Relaxed structures from a DFT study of S at the asymmetric 52.2° grain boundary (3 -4 0)/(2 -11 10) (Σ75) in bcc Mo

They can include metastable forms and reference structures, such as a clean host or a free molecule. Learned potentials proposed many of the starting structures, and made any amorphous part.

A form of the boundary (Mo294S8), relaxed in r2SCAN:
302
Lattice="9.4523 0 -0.001 -3.1508 15.7539 -0.0037 2.8133 -0.7561 31.8831" pbc="T T T"
Mo -1.575 7.877 0
Mo 1.571 7.867 0.001
Mo 4.727 7.879 -0.001
Mo 0.022 5.675 0.32
Mo 3.174 5.678 0.315
Mo 6.322 5.68 0.319
Mo 1.606 3.477 0.627
Mo 4.755 3.474 0.621
Mo 7.905 3.472 0.627
Mo 0.02 1.267 0.925
Mo 3.167 1.268 0.925
Mo 6.32 1.265 0.944
Mo -1.594 14.801 1.261
Mo 1.571 14.801 1.259
Mo 4.709 14.806 1.267
Mo -0.037 12.592 1.569
Mo 3.119 12.599 1.584
Mo 6.268 12.603 1.576
Mo -1.617 10.401 1.894
Mo 1.536 10.389 1.896
Mo 4.684 10.412 1.896
Mo -0.011 8.18 2.208
Mo 3.138 8.182 2.221
Mo 6.28 8.184 2.214
Mo 1.596 5.981 2.545
Mo 4.746 5.982 2.548
Mo 7.903 5.99 2.54
Mo 0.05 3.802 2.831
Mo 3.199 3.801 2.836
Mo 6.354 3.811 2.832
Mo 1.625 1.58 3.101
Mo 4.781 1.568 3.105
Mo 7.928 1.58 3.129
Mo 0.015 15.098 3.397
Mo 6.303 15.132 3.427
Mo 3.19 15.103 3.502
Mo -1.642 12.936 3.803
Mo 1.5 12.907 3.777
Mo 4.666 12.963 3.821
Mo -0.093 10.738 4.08
Mo 3.069 10.72 4.076
Mo 6.209 10.755 4.075
Mo 1.555 8.469 4.399
Mo 4.677 8.507 4.403
Mo 7.814 8.493 4.374
Mo 0.047 6.237 4.816
Mo 3.192 6.288 4.814
Mo 6.35 6.264 4.814
Mo 1.649 4.096 5.05
Mo 4.835 4.089 5.059
Mo 7.963 4.12 5.079
Mo 0.117 1.907 5.232
Mo 3.269 1.937 5.212
Mo 6.396 1.875 5.223
Mo -1.47 15.42 5.569
Mo 1.501 15.361 5.579
Mo 6.019 13.362 6.042
Mo 2.87 13.119 6.095
Mo -0.206 13.148 6.171
Mo 1.35 10.996 6.265
Mo 4.556 11.141 6.286
Mo 7.653 11.111 6.292
Mo -0.153 8.747 6.384
Mo 6.208 8.839 6.443
Mo 3.11 8.928 6.551
S 9.274 -0.029 6.911
Mo 3.797 15.381 6.885
Mo 4.817 6.501 7.003
Mo 1.644 6.475 7.093
Mo 3.374 4.269 7.329
Mo 6.513 4.269 7.335
Mo 8.014 6.517 7.258
S 3.302 0.128 7.407
Mo 5.036 2.013 7.386
Mo 1.861 2.125 7.379
Mo 8.09 2.06 7.359
Mo 0.194 4.275 7.393
Mo 1 9.035 8.539
S 6.312 7.711 8.569
S 3.116 7.815 8.598
Mo 7.871 9.648 8.565
Mo 5.187 10.306 8.609
Mo 2.617 11.219 8.573
Mo -0.051 11.895 8.64
Mo 6.727 12.518 8.649
Mo 4.164 13.32 8.725
Mo 1.519 14.117 8.776
Mo -1.227 14.792 9.057
Mo 8.792 -0.189 9.226
Mo 6.18 0.541 9.34
Mo 3.445 1.318 9.561
Mo 0.724 2.108 9.654
Mo 7.584 2.859 9.686
Mo 4.963 3.516 9.736
Mo 2.308 4.228 9.744
Mo 9.149 5.061 9.865
Mo 6.563 5.74 9.958
Mo 3.974 6.327 10.159
Mo 1.357 7.099 10.33
Mo 8.311 7.892 10.441
Mo 5.686 8.683 10.641
Mo 3.066 9.359 10.618
Mo 0.434 10.18 10.77
Mo 7.26 10.903 10.832
Mo 4.612 11.606 10.887
Mo 1.997 12.371 10.952
Mo -0.66 13.097 11.02
Mo 6.155 13.786 11.163
Mo 3.528 14.529 11.266
Mo 0.89 15.255 11.379
Mo 1.386 0.226 11.536
Mo 8.198 0.968 11.659
Mo 5.575 1.713 11.747
Mo 2.929 2.445 11.87
Mo 9.748 3.193 11.963
Mo 7.131 3.928 12.056
Mo 4.515 4.632 12.158
Mo 1.889 5.374 12.256
Mo 8.719 6.109 12.372
Mo 6.115 6.835 12.492
Mo 3.511 7.584 12.596
Mo 0.901 8.325 12.695
Mo 7.737 9.076 12.817
Mo 5.105 9.825 12.941
Mo 2.501 10.546 13.004
Mo -0.123 11.289 13.113
Mo 6.7 12.033 13.204
Mo 4.059 12.754 13.291
Mo 1.428 13.482 13.383
Mo -1.205 14.223 13.497
Mo 5.603 14.947 13.614
Mo 6.118 -0.075 13.722
Mo 3.492 0.658 13.837
Mo 10.308 1.393 13.951
Mo 7.678 2.128 14.053
Mo 5.049 2.864 14.149
Mo 2.421 3.599 14.263
Mo 9.247 4.337 14.367
Mo 6.627 5.068 14.473
Mo 4.009 5.805 14.573
Mo 1.391 6.544 14.679
Mo 8.233 7.285 14.784
Mo 5.612 8.022 14.902
Mo 2.992 8.758 15
Mo 0.374 9.504 15.106
Mo 7.202 10.239 15.218
Mo 4.579 10.976 15.311
Mo 1.96 11.711 15.416
Mo -0.667 12.447 15.516
Mo 6.15 13.176 15.622
Mo 3.517 13.909 15.728
Mo 0.891 14.639 15.833
Mo 7.706 15.372 15.937
Mo 8.22 0.351 16.05
Mo 5.594 1.08 16.155
Mo 2.962 1.813 16.261
Mo 9.778 2.543 16.367
Mo 7.151 3.279 16.468
Mo 4.532 4.013 16.572
Mo 1.909 4.751 16.665
Mo 8.737 5.485 16.778
Mo 6.119 6.232 16.883
Mo 3.499 6.968 16.981
Mo 0.879 7.704 17.099
Mo 7.72 8.446 17.204
Mo 5.102 9.185 17.31
Mo 2.484 9.922 17.41
Mo -0.135 10.653 17.516
Mo 6.69 11.39 17.62
Mo 4.062 12.126 17.734
Mo 1.433 12.862 17.83
Mo -1.196 13.597 17.933
Mo 5.619 14.332 18.046
Mo 2.993 15.065 18.161
Mo 3.508 0.043 18.269
Mo 10.316 0.767 18.386
Mo 7.684 1.508 18.5
Mo 5.052 2.235 18.593
Mo 2.412 2.957 18.679
Mo 9.235 3.701 18.77
Mo 6.611 4.444 18.879
Mo 4.007 5.165 18.943
Mo 1.374 5.914 19.066
Mo 8.211 6.665 19.188
Mo 5.601 7.406 19.287
Mo 2.997 8.155 19.392
Mo 0.392 8.881 19.511
Mo 7.222 9.616 19.627
Mo 4.597 10.357 19.725
Mo 1.981 11.061 19.827
Mo -0.636 11.797 19.92
Mo 6.182 12.545 20.013
Mo 3.536 13.277 20.136
Mo 0.913 14.022 20.224
Mo 7.725 14.763 20.347
Mo 8.222 -0.265 20.505
Mo 5.583 0.461 20.617
Mo 2.957 1.204 20.72
Mo 9.771 1.893 20.863
Mo 7.115 2.619 20.931
Mo 4.5 3.384 20.996
Mo 1.851 4.087 21.051
Mo 8.678 4.81 21.113
Mo 3.425 6.306 21.242
Mo 6.046 5.63 21.266
Mo 0.8 7.098 21.443
Mo 7.754 7.891 21.553
Mo 5.137 8.663 21.724
Mo 2.549 9.249 21.925
Mo -0.037 9.929 22.018
Mo 6.804 10.762 22.14
Mo 4.148 11.473 22.147
Mo 1.527 12.131 22.197
Mo 8.388 12.881 22.229
Mo 5.666 13.672 22.322
Mo 2.932 14.449 22.543
Mo 0.319 15.178 22.657
Mo 10.338 0.198 22.826
Mo 7.592 0.873 23.107
Mo 4.948 1.67 23.158
Mo 2.385 2.472 23.234
Mo 9.163 3.095 23.243
Mo 6.495 3.771 23.31
Mo 3.924 4.684 23.274
Mo 1.241 5.342 23.319
Mo 8.111 5.955 23.344
S 5.995 7.175 23.286
S 2.799 7.279 23.315
Mo 2.599 10.721 24.548
Mo 8.917 10.715 24.49
Mo 1.021 12.929 24.524
Mo 7.251 12.865 24.505
Mo 4.075 12.977 24.497
S 5.81 14.861 24.476
Mo 1.098 8.473 24.626
Mo 5.737 10.721 24.554
Mo 7.468 8.514 24.79
Mo 4.295 8.489 24.881
Mo 5.315 -0.391 24.998
S -0.163 15.019 24.972
Mo 6.001 6.062 25.332
Mo 2.904 6.151 25.44
Mo 9.265 6.243 25.5
Mo 4.556 3.848 25.597
Mo 1.459 3.878 25.591
Mo 7.761 3.994 25.618
Mo 9.317 1.841 25.713
Mo 3.092 1.628 25.842
Mo 6.241 1.871 25.788
Mo 7.611 -0.372 26.304
Mo 10.581 -0.43 26.314
Mo 2.716 13.114 26.66
Mo 5.842 13.053 26.671
Mo 8.995 13.083 26.652
Mo 1.149 10.869 26.805
Mo 4.276 10.9 26.824
Mo 7.463 10.893 26.833
Mo 2.761 8.726 27.069
Mo 5.919 8.702 27.069
Mo 9.065 8.752 27.067
Mo 1.297 6.497 27.509
Mo 4.435 6.482 27.48
Mo 7.557 6.521 27.484
Mo 2.903 4.235 27.808
Mo 6.043 4.27 27.807
Mo 9.205 4.251 27.803
Mo 4.446 2.027 28.063
Mo 7.612 2.083 28.107
Mo 10.754 2.053 28.08
Mo 5.922 -0.113 28.382
Mo 2.808 -0.143 28.457
Mo 9.097 -0.108 28.486
Mo 1.183 13.41 28.755
Mo 4.331 13.422 28.778
Mo 7.486 13.41 28.782
Mo 5.913 11.189 29.047
Mo 2.757 11.178 29.051
Mo 9.062 11.187 29.052
Mo 1.209 9 29.343
Mo 4.365 9.008 29.335
Mo 7.515 9.009 29.338
Mo 2.832 6.806 29.669
Mo 5.974 6.808 29.662
Mo 9.122 6.81 29.675
Mo 4.427 4.578 29.987
Mo 7.575 4.6 29.987
Mo 10.729 4.589 29.99
Mo 2.844 2.387 30.307
Mo 5.993 2.391 30.299
Mo 9.148 2.397 30.314
Mo 4.402 0.183 30.616
Mo 7.541 0.189 30.624
Mo 10.706 0.189 30.622
Mo 2.791 13.725 30.94
Mo 5.945 13.722 30.958
Mo 9.092 13.723 30.958
Mo 1.206 11.518 31.256
Mo 4.357 11.516 31.262
Mo 7.506 11.512 31.256
Mo 2.79 9.309 31.564
Mo 5.938 9.312 31.568
Mo 9.09 9.314 31.564

A form of the boundary (Mo294S8), relaxed in r2SCAN:
302
Lattice="9.4523 0 0.0082 -3.1508 15.7539 0.0066 2.4649 -0.9463 31.8542" pbc="T T T"
Mo 1.576 7.875 0.003
Mo 0.017 5.67 0.324
Mo 3.168 5.679 0.318
Mo 6.317 5.674 0.321
Mo 1.597 3.469 0.639
Mo 4.748 3.471 0.629
Mo 7.899 3.473 0.638
Mo 0.012 1.258 0.942
Mo 3.164 1.262 0.938
Mo 6.316 1.264 0.936
Mo -1.582 14.8 1.248
Mo 1.57 14.801 1.257
Mo 4.716 14.8 1.263
Mo -0.026 12.599 1.574
Mo 3.124 12.6 1.575
Mo 6.278 12.611 1.577
Mo -1.61 10.405 1.887
Mo 1.543 10.4 1.893
Mo 4.69 10.412 1.888
Mo -0.012 8.182 2.203
Mo 3.134 8.186 2.219
Mo 6.278 8.184 2.202
Mo 1.587 5.982 2.541
Mo 4.738 5.985 2.539
Mo 7.895 5.99 2.54
Mo 0.034 3.791 2.842
Mo 3.184 3.803 2.839
Mo 6.341 3.798 2.846
Mo 1.615 1.56 3.121
Mo 4.773 1.575 3.121
Mo 7.91 1.574 3.139
Mo 0.031 15.1 3.435
Mo 3.17 15.106 3.446
Mo 6.301 15.114 3.468
Mo -1.616 12.937 3.79
Mo 1.533 12.925 3.802
Mo 4.686 12.938 3.807
Mo -0.073 10.742 4.068
Mo 3.078 10.742 4.084
Mo 6.223 10.746 4.067
Mo 1.547 8.484 4.387
Mo 4.668 8.513 4.392
Mo 7.808 8.492 4.356
Mo 0.03 6.249 4.812
Mo 3.166 6.291 4.8
Mo 6.333 6.27 4.806
Mo 1.642 4.107 5.053
Mo 4.81 4.109 5.056
Mo 7.944 4.13 5.083
Mo 0.089 1.913 5.237
Mo 3.242 1.933 5.226
Mo 6.383 1.877 5.274
Mo -1.472 15.393 5.642
Mo 1.605 15.401 5.633
Mo 4.657 15.39 5.705
Mo -0.128 13.174 6.137
Mo 2.981 13.243 6.102
Mo 6.167 13.233 6.069
Mo 1.364 11.022 6.264
Mo -1.764 11.094 6.268
Mo 4.559 11.15 6.299
Mo -0.186 8.773 6.366
Mo 6.185 8.85 6.425
Mo 3.083 8.915 6.545
Mo 4.789 6.508 6.982
Mo 1.615 6.482 7.083
S 9.582 0.223 7.262
Mo 3.347 4.317 7.32
Mo 7.989 6.55 7.287
Mo 1.834 2.089 7.371
Mo 8.028 2.056 7.364
Mo 4.962 2.162 7.437
Mo 0.182 4.268 7.356
Mo 6.512 4.312 7.365
S 3.447 0.063 7.479
Mo 0.895 8.982 8.54
S 6.236 7.679 8.558
S 3.056 7.86 8.615
Mo 7.76 9.598 8.572
Mo 5.06 10.218 8.607
Mo 2.515 11.159 8.57
Mo -0.173 11.818 8.638
Mo 6.605 12.438 8.659
Mo 4.028 13.257 8.682
Mo 1.379 13.981 8.8
Mo -1.386 14.741 8.935
Mo 5.988 0.433 9.247
Mo 5.355 15.438 9.218
Mo 3.277 1.223 9.583
Mo 0.561 2.007 9.614
Mo 7.396 2.77 9.679
Mo 4.792 3.442 9.733
Mo 2.15 4.144 9.731
Mo 8.989 4.964 9.838
Mo 6.398 5.677 9.934
Mo 3.799 6.25 10.114
Mo 1.208 7.014 10.295
Mo 8.179 7.813 10.429
Mo 5.551 8.607 10.64
Mo 2.931 9.283 10.627
Mo 0.3 10.106 10.769
Mo 7.123 10.825 10.837
Mo 4.475 11.531 10.886
Mo 1.856 12.281 10.972
Mo -0.806 13.025 11.002
Mo 6.007 13.71 11.148
Mo 3.348 14.445 11.262
Mo 0.717 15.167 11.369
Mo 1.204 0.138 11.502
Mo 8.017 0.88 11.621
Mo 5.406 1.61 11.708
Mo 2.76 2.365 11.854
Mo 9.578 3.103 11.926
Mo 6.961 3.845 12.031
Mo 4.354 4.547 12.139
Mo 1.725 5.292 12.233
Mo 8.568 6.025 12.348
Mo 5.961 6.753 12.471
Mo 3.358 7.498 12.584
Mo 0.753 8.244 12.682
Mo 7.594 8.997 12.809
Mo 4.958 9.745 12.938
Mo 2.354 10.471 13.011
Mo -0.277 11.213 13.112
Mo 6.547 11.957 13.199
Mo 3.909 12.679 13.285
Mo 1.267 13.401 13.382
Mo -1.365 14.141 13.485
Mo 5.443 14.87 13.596
Mo 5.955 -0.159 13.701
Mo 3.327 0.577 13.815
Mo 10.14 1.31 13.922
Mo 7.506 2.045 14.029
Mo 4.883 2.782 14.135
Mo 2.252 3.519 14.237
Mo 9.082 4.253 14.341
Mo 6.468 4.986 14.449
Mo 3.848 5.724 14.551
Mo 1.232 6.462 14.66
Mo 8.075 7.203 14.768
Mo 5.458 7.938 14.889
Mo 2.839 8.677 14.99
Mo 0.221 9.421 15.101
Mo 7.05 10.159 15.212
Mo 4.43 10.895 15.31
Mo 1.808 11.629 15.411
Mo -0.821 12.366 15.51
Mo 5.997 13.098 15.612
Mo 3.365 13.828 15.715
Mo 0.735 14.558 15.819
Mo 1.246 -0.464 15.926
Mo 8.059 0.269 16.033
Mo 5.429 0.998 16.138
Mo 2.797 1.728 16.24
Mo 9.615 2.46 16.343
Mo 6.986 3.197 16.441
Mo 4.364 3.932 16.542
Mo 1.744 4.668 16.641
Mo 8.573 5.405 16.751
Mo 5.955 6.15 16.862
Mo 3.336 6.888 16.964
Mo 0.719 7.623 17.084
Mo 7.563 8.364 17.193
Mo 4.946 9.103 17.302
Mo 2.326 9.841 17.403
Mo -0.288 10.574 17.512
Mo 6.542 11.308 17.616
Mo 3.911 12.044 17.718
Mo 1.288 12.782 17.824
Mo -1.346 13.517 17.93
Mo 5.467 14.249 18.038
Mo 2.839 14.985 18.152
Mo 3.351 -0.043 18.257
Mo 10.159 0.685 18.367
Mo 7.528 1.425 18.47
Mo 4.885 2.148 18.568
Mo 2.247 2.87 18.653
Mo 9.071 3.614 18.74
Mo 6.44 4.356 18.841
Mo 3.836 5.082 18.914
Mo 1.2 5.829 19.043
Mo 8.042 6.583 19.17
Mo 5.436 7.328 19.269
Mo 2.833 8.074 19.381
Mo 0.227 8.802 19.504
Mo 7.069 9.535 19.619
Mo 4.44 10.28 19.714
Mo 1.833 10.981 19.822
Mo -0.784 11.724 19.927
Mo 6.034 12.462 19.999
Mo 3.388 13.217 20.144
Mo 0.777 13.946 20.232
Mo 7.59 14.688 20.351
Mo 8.077 -0.34 20.484
Mo 5.446 0.382 20.591
Mo 2.787 1.117 20.705
Mo 9.6 1.802 20.85
Mo 6.938 2.545 20.881
Mo 4.319 3.295 20.966
Mo 1.671 4.001 21.015
Mo 8.494 4.721 21.084
Mo 5.863 5.544 21.225
Mo 3.243 6.22 21.213
Mo 0.615 7.014 21.423
Mo 7.586 7.812 21.558
Mo 4.995 8.577 21.738
Mo 2.396 9.149 21.918
Mo -0.195 9.863 22.015
Mo 6.644 10.682 22.122
Mo 4.002 11.385 22.119
Mo 1.398 12.057 22.174
Mo 8.233 12.82 22.238
Mo 5.517 13.604 22.27
Mo 3.44 -0.611 22.634
Mo 2.806 14.393 22.606
Mo 10.18 0.086 22.917
Mo 7.415 0.846 23.053
Mo 4.766 1.57 23.17
Mo 2.19 2.389 23.194
Mo 8.967 3.008 23.214
Mo 3.734 4.608 23.245
S 5.739 6.967 23.238
Mo 6.28 3.668 23.283
Mo 1.035 5.229 23.28
Mo 7.899 5.845 23.312
S 2.558 7.148 23.294
Mo 3.833 12.665 24.416
S 5.347 14.764 24.374
Mo 2.283 10.514 24.488
Mo 5.447 10.51 24.533
Mo 8.612 10.559 24.497
Mo 6.96 12.737 24.482
Mo 0.766 12.771 24.488
Mo 0.805 8.277 24.565
S -0.788 14.603 24.59
Mo 7.179 8.345 24.77
Mo 4.006 8.318 24.87
Mo 5.711 5.911 25.307
Mo 2.609 5.977 25.428
Mo 8.981 6.053 25.487
Mo 1.105 3.733 25.576
Mo 4.235 3.677 25.554
Mo 7.43 3.804 25.588
Mo 8.922 1.652 25.716
Mo 2.627 1.593 25.783
Mo 5.813 1.583 25.75
Mo 4.137 -0.564 26.148
Mo 7.189 -0.574 26.219
Mo 10.266 -0.566 26.211
Mo 2.411 12.95 26.579
Mo 5.552 12.894 26.626
Mo 8.705 12.913 26.616
Mo 0.85 10.696 26.769
Mo 3.984 10.718 26.797
Mo 7.152 10.72 26.8
Mo 2.461 8.556 27.046
Mo 8.764 8.578 27.041
Mo 5.628 8.535 27.052
Mo 0.987 6.335 27.496
Mo 4.126 6.314 27.461
Mo 7.247 6.342 27.465
Mo 2.571 4.081 27.786
Mo 5.716 4.085 27.768
Mo 8.867 4.085 27.785
Mo 4.108 1.888 28.045
Mo 7.261 1.901 28.051
Mo 10.41 1.89 28.063
Mo 2.493 -0.288 28.385
Mo 5.625 -0.279 28.407
Mo 8.763 -0.274 28.418
Mo 0.884 13.253 28.714
Mo 4.021 13.252 28.732
Mo 7.179 13.266 28.732
Mo 2.453 11.028 29.006
Mo 5.61 11.024 29.014
Mo 8.76 11.035 29.01
Mo 0.899 8.837 29.313
Mo 4.056 8.841 29.313
Mo 7.207 8.844 29.312
Mo 5.66 6.64 29.633
Mo 8.806 6.644 29.649
Mo 2.516 6.643 29.65
Mo 4.104 4.414 29.964
Mo 7.251 4.426 29.959
Mo 10.404 4.422 29.966
Mo 2.516 2.216 30.275
Mo 5.67 2.226 30.277
Mo 8.82 2.228 30.279
Mo 4.078 0.027 30.59
Mo 7.224 0.025 30.596
Mo 10.377 0.026 30.605
Mo 2.478 13.562 30.917
Mo 5.63 13.565 30.915
Mo 8.782 13.569 30.911
Mo 0.895 11.354 31.214
Mo 4.047 11.355 31.223
Mo 7.197 11.357 31.214
Mo 5.626 9.148 31.535
Mo 2.477 9.152 31.532
Mo 8.777 9.157 31.529
Mo 7.218 6.952 31.85
Mo 0.889 6.931 31.854

The guest in the perfect crystal (Mo144S), relaxed in r2SCAN:
145
Lattice="14.3525 0 0 -3.2855 13.9714 0 -6.0522 -6.5748 11.231" pbc="T T T"
Mo 5.533 6.993 0.013
Mo -0.355 3.144 0.279
Mo 2.418 6.618 0.315
Mo 5.185 10.11 0.315
Mo 7.93 13.605 0.279
Mo 10.876 2.761 0.624
Mo -0.692 6.237 0.626
Mo 2.073 9.733 0.622
Mo 4.843 13.226 0.628
Mo 7.778 2.369 0.944
Mo 10.547 5.865 0.945
Mo -1.04 9.354 0.938
Mo 1.728 12.85 0.937
Mo -1.33 12.428 1.242
Mo 4.667 1.987 1.256
Mo 7.437 5.484 1.262
Mo 10.209 8.981 1.256
S 0.172 -0.13 1.563
Mo 1.599 1.672 1.562
Mo 4.32 5.108 1.563
Mo 7.091 8.603 1.563
Mo 9.813 12.04 1.564
Mo 12.74 1.283 1.884
Mo 1.202 4.73 1.87
Mo 3.975 8.228 1.864
Mo 6.744 11.725 1.87
Mo 9.683 0.861 2.188
Mo -1.9 4.358 2.188
Mo 0.864 7.846 2.18
Mo 3.634 11.343 2.182
Mo 6.569 0.486 2.498
Mo 9.338 3.978 2.503
Mo -2.249 7.474 2.499
Mo 0.536 10.95 2.501
Mo 3.481 0.107 2.847
Mo 6.227 3.601 2.811
Mo 8.993 7.094 2.811
Mo -2.586 10.568 2.847
Mo 3.125 3.24 3.129
Mo 5.879 6.719 3.113
Mo 8.636 10.195 3.13
Mo 2.764 6.342 3.421
Mo 5.534 9.837 3.421
Mo 11.572 -0.65 3.477
Mo 0.002 2.865 3.477
Mo 8.479 -1.018 3.743
Mo 0.407 -0.312 3.682
Mo -0.347 5.959 3.741
Mo 2.423 9.457 3.734
Mo -3.128 2.485 3.76
Mo 5.376 -1.399 4.058
Mo 8.129 2.094 4.058
Mo -3.457 5.587 4.059
Mo -0.687 9.067 4.058
Mo 2.318 -1.829 4.435
Mo 5.03 1.721 4.374
Mo 7.786 5.207 4.36
Mo -3.803 8.69 4.375
Mo 4.672 4.838 4.67
Mo 7.433 8.324 4.67
Mo -0.9 -2.219 4.758
Mo 1.96 1.394 4.757
Mo 4.314 7.958 4.947
Mo 10.366 -2.526 4.989
Mo 1.553 4.468 4.989
Mo -1.263 1.006 5.082
Mo 7.261 -2.899 5.291
Mo 10.016 0.594 5.314
Mo -1.564 4.094 5.312
Mo 1.204 7.575 5.292
Mo 4.163 -3.29 5.623
Mo 6.916 0.212 5.618
Mo -4.674 3.709 5.62
Mo -1.903 7.198 5.618
Mo 6.576 3.325 5.922
Mo -5.01 6.818 5.922
Mo 3.821 -0.166 5.962
Mo -2.242 10.299 5.962
Mo 6.229 6.442 6.203
Mo 3.472 2.961 6.253
Mo -5.367 9.923 6.253
Mo 0.706 -0.552 6.389
Mo 3.103 6.067 6.521
Mo 5.878 9.57 6.521
Mo -2.432 -0.92 6.587
Mo 0.346 2.586 6.588
Mo 2.754 9.193 6.835
Mo 8.818 -1.288 6.862
Mo -2.782 2.211 6.889
Mo -0.008 5.691 6.86
Mo 5.71 -1.666 7.179
Mo 8.472 1.82 7.179
Mo -3.113 5.317 7.178
Mo -0.351 8.802 7.178
Mo 2.605 -2.057 7.522
Mo 5.367 1.446 7.497
Mo -6.211 4.926 7.468
Mo -3.458 8.425 7.495
Mo -0.519 -2.433 7.836
Mo 2.256 1.07 7.836
Mo 5.013 4.551 7.769
Mo -6.561 8.057 7.769
Mo 4.653 7.689 7.968
Mo -3.626 -2.786 8.104
Mo 1.888 4.176 8.104
Mo -0.87 0.695 8.153
Mo 7.602 -3.163 8.395
Mo -3.983 0.319 8.434
Mo -1.216 3.812 8.434
Mo 1.538 7.303 8.395
Mo 4.482 -3.544 8.733
Mo 7.262 -0.062 8.738
Mo -4.319 3.428 8.737
Mo -1.557 6.925 8.738
Mo 6.924 3.043 9.044
Mo -4.657 6.543 9.043
Mo 1.384 -3.936 9.066
Mo 4.155 -0.438 9.065
Mo 6.622 6.131 9.274
Mo -1.721 -4.309 9.368
Mo 1.045 -0.821 9.41
Mo 3.807 2.669 9.368
Mo -4.807 -4.616 9.598
Mo 3.399 5.743 9.599
Mo -2.074 -1.187 9.686
Mo 0.688 2.298 9.686
Mo 6.327 -5.005 9.922
Mo -5.19 -1.553 9.982
Mo -2.427 1.93 9.997
Mo 0.329 5.416 9.982
Mo 3.269 -5.436 10.299
Mo 6.047 -1.93 10.299
Mo -5.536 1.55 10.298
Mo -2.77 5.043 10.298
Mo 0.165 -5.817 10.613
Mo 2.936 -2.32 10.623
Mo 5.707 1.178 10.615
Mo -5.865 4.652 10.597
Mo 4.953 7.449 10.675
Mo -2.927 -6.185 10.879
Mo -0.174 -2.7 10.935
Mo 2.596 0.795 10.936
Mo 5.357 4.272 10.88
Mo -3.277 -3.058 11.227
Mo 2.234 3.897 11.227

The guest in the perfect crystal (Mo144S), relaxed in r2SCAN:
145
Lattice="14.3525 0 0 -3.2855 13.9714 0 -6.0522 -6.5748 11.231" pbc="T T T"
Mo 2.806 3.518 0.005
Mo 5.536 6.987 0.007
Mo 8.271 10.46 0.009
Mo 10.513 13.902 0.066
Mo -0.38 3.133 0.327
Mo 2.422 6.605 0.318
Mo 5.181 10.09 0.322
Mo 7.823 13.576 0.335
Mo 10.871 2.754 0.638
Mo -0.689 6.234 0.63
Mo 2.079 9.709 0.632
Mo 4.833 13.208 0.641
Mo 10.55 5.859 0.941
Mo -1.037 9.348 0.938
Mo 7.798 2.379 0.952
Mo 1.802 12.787 0.989
Mo 4.739 2.049 1.311
Mo 7.442 5.489 1.256
Mo 10.2 8.958 1.257
Mo -1.375 12.411 1.301
Mo 1.557 1.657 1.623
Mo 4.329 5.119 1.572
Mo 7.085 8.589 1.571
Mo 9.797 12.016 1.627
Mo 1.213 4.729 1.875
Mo 3.976 8.216 1.882
Mo 6.723 11.695 1.895
Mo 12.729 1.277 1.951
Mo 9.669 0.863 2.208
Mo -1.901 4.366 2.196
Mo 0.864 7.84 2.191
Mo 3.642 11.316 2.206
Mo 6.597 0.484 2.518
Mo 9.342 3.985 2.508
Mo -2.248 7.468 2.501
Mo 0.529 10.939 2.517
Mo 3.498 0.107 2.831
Mo 6.242 3.614 2.833
Mo 8.992 7.09 2.813
Mo -2.6 10.562 2.828
Mo 3.124 3.237 3.143
Mo 5.88 6.716 3.13
Mo 8.63 10.188 3.14
Mo 0.312 -0.279 3.15
Mo 2.766 6.336 3.436
Mo 5.528 9.824 3.447
Mo 11.557 -0.653 3.458
Mo -0.006 2.858 3.459
Mo -0.344 5.962 3.746
Mo 8.467 -1.028 3.766
Mo -3.127 2.479 3.773
Mo 2.423 9.446 3.752
Mo 5.366 -1.406 4.077
Mo 8.125 2.097 4.077
Mo -3.457 5.585 4.057
Mo -0.69 9.077 4.056
Mo 2.25 -1.775 4.373
Mo 5.019 1.718 4.392
Mo 7.785 5.21 4.374
Mo -3.804 8.695 4.376
Mo -0.865 -2.16 4.699
Mo 1.903 1.335 4.688
Mo 4.674 4.836 4.69
Mo 7.433 8.322 4.691
Mo 10.371 -2.536 5.009
Mo -1.216 0.961 5.016
Mo 1.556 4.453 4.994
Mo 4.323 7.949 5.001
Mo 7.263 -2.909 5.316
Mo 10.024 0.581 5.322
Mo -1.557 4.079 5.314
Mo 1.213 7.568 5.305
Mo 4.152 -3.286 5.619
Mo 6.916 0.208 5.63
Mo -4.666 3.697 5.62
Mo -1.894 7.195 5.612
Mo 3.806 -0.172 5.933
Mo 6.574 3.323 5.94
Mo -5.007 6.816 5.918
Mo -2.242 10.313 5.925
Mo 0.697 -0.545 6.244
Mo 3.456 2.94 6.244
Mo 6.227 6.441 6.246
Mo -5.358 9.936 6.235
Mo 3.111 6.059 6.542
Mo -2.419 -0.918 6.558
Mo 0.344 2.566 6.561
Mo 5.88 9.551 6.561
Mo 8.819 -1.3 6.878
Mo -2.766 2.191 6.877
Mo 0.004 5.679 6.857
Mo 2.764 9.183 6.857
Mo 5.707 -1.67 7.183
Mo 8.474 1.815 7.188
Mo -3.096 5.297 7.161
Mo -0.338 8.804 7.168
Mo 2.602 -2.048 7.487
Mo 5.363 1.44 7.499
Mo 8.135 4.919 7.475
Mo -3.427 8.43 7.476
Mo -0.501 -2.412 7.794
Mo 2.25 1.061 7.805
Mo 5.005 4.539 7.791
Mo -6.535 8.055 7.784
Mo -3.623 -2.786 8.107
Mo -0.862 0.686 8.121
Mo 1.887 4.162 8.101
Mo 4.632 7.669 8.103
Mo 7.6 -3.163 8.418
Mo -3.975 0.308 8.434
Mo -1.213 3.791 8.426
Mo 1.533 7.293 8.416
Mo 4.487 -3.54 8.729
Mo 7.265 -0.063 8.743
Mo -4.322 3.41 8.738
Mo -1.539 6.913 8.726
Mo 1.406 -3.919 9.04
Mo -4.599 6.499 8.983
Mo 4.153 -0.44 9.052
Mo 6.916 3.047 9.059
Mo -1.668 -4.24 9.307
Mo 6.573 6.12 9.311
Mo 1.044 -0.812 9.363
Mo 3.8 2.657 9.362
Mo -4.848 -4.635 9.634
Mo 3.391 5.728 9.624
Mo -2.071 -1.181 9.677
Mo 0.687 2.288 9.678
Mo 6.328 -5.011 9.946
Mo -5.186 -1.572 9.996
Mo -2.421 1.918 9.993
Mo 0.331 5.397 9.982
Mo 3.297 -5.432 10.293
Mo 6.051 -1.933 10.302
Mo -5.534 1.543 10.304
Mo -2.742 5.023 10.296
Mo 0.306 -5.8 10.599
Mo 2.949 -2.314 10.612
Mo 5.707 1.172 10.616
Mo -5.843 4.643 10.608
Mo -2.383 -6.126 10.868
Mo -0.141 -2.683 10.925
Mo 2.593 0.789 10.927
Mo 5.324 4.258 10.929
S -4.495 -6.385 11.083
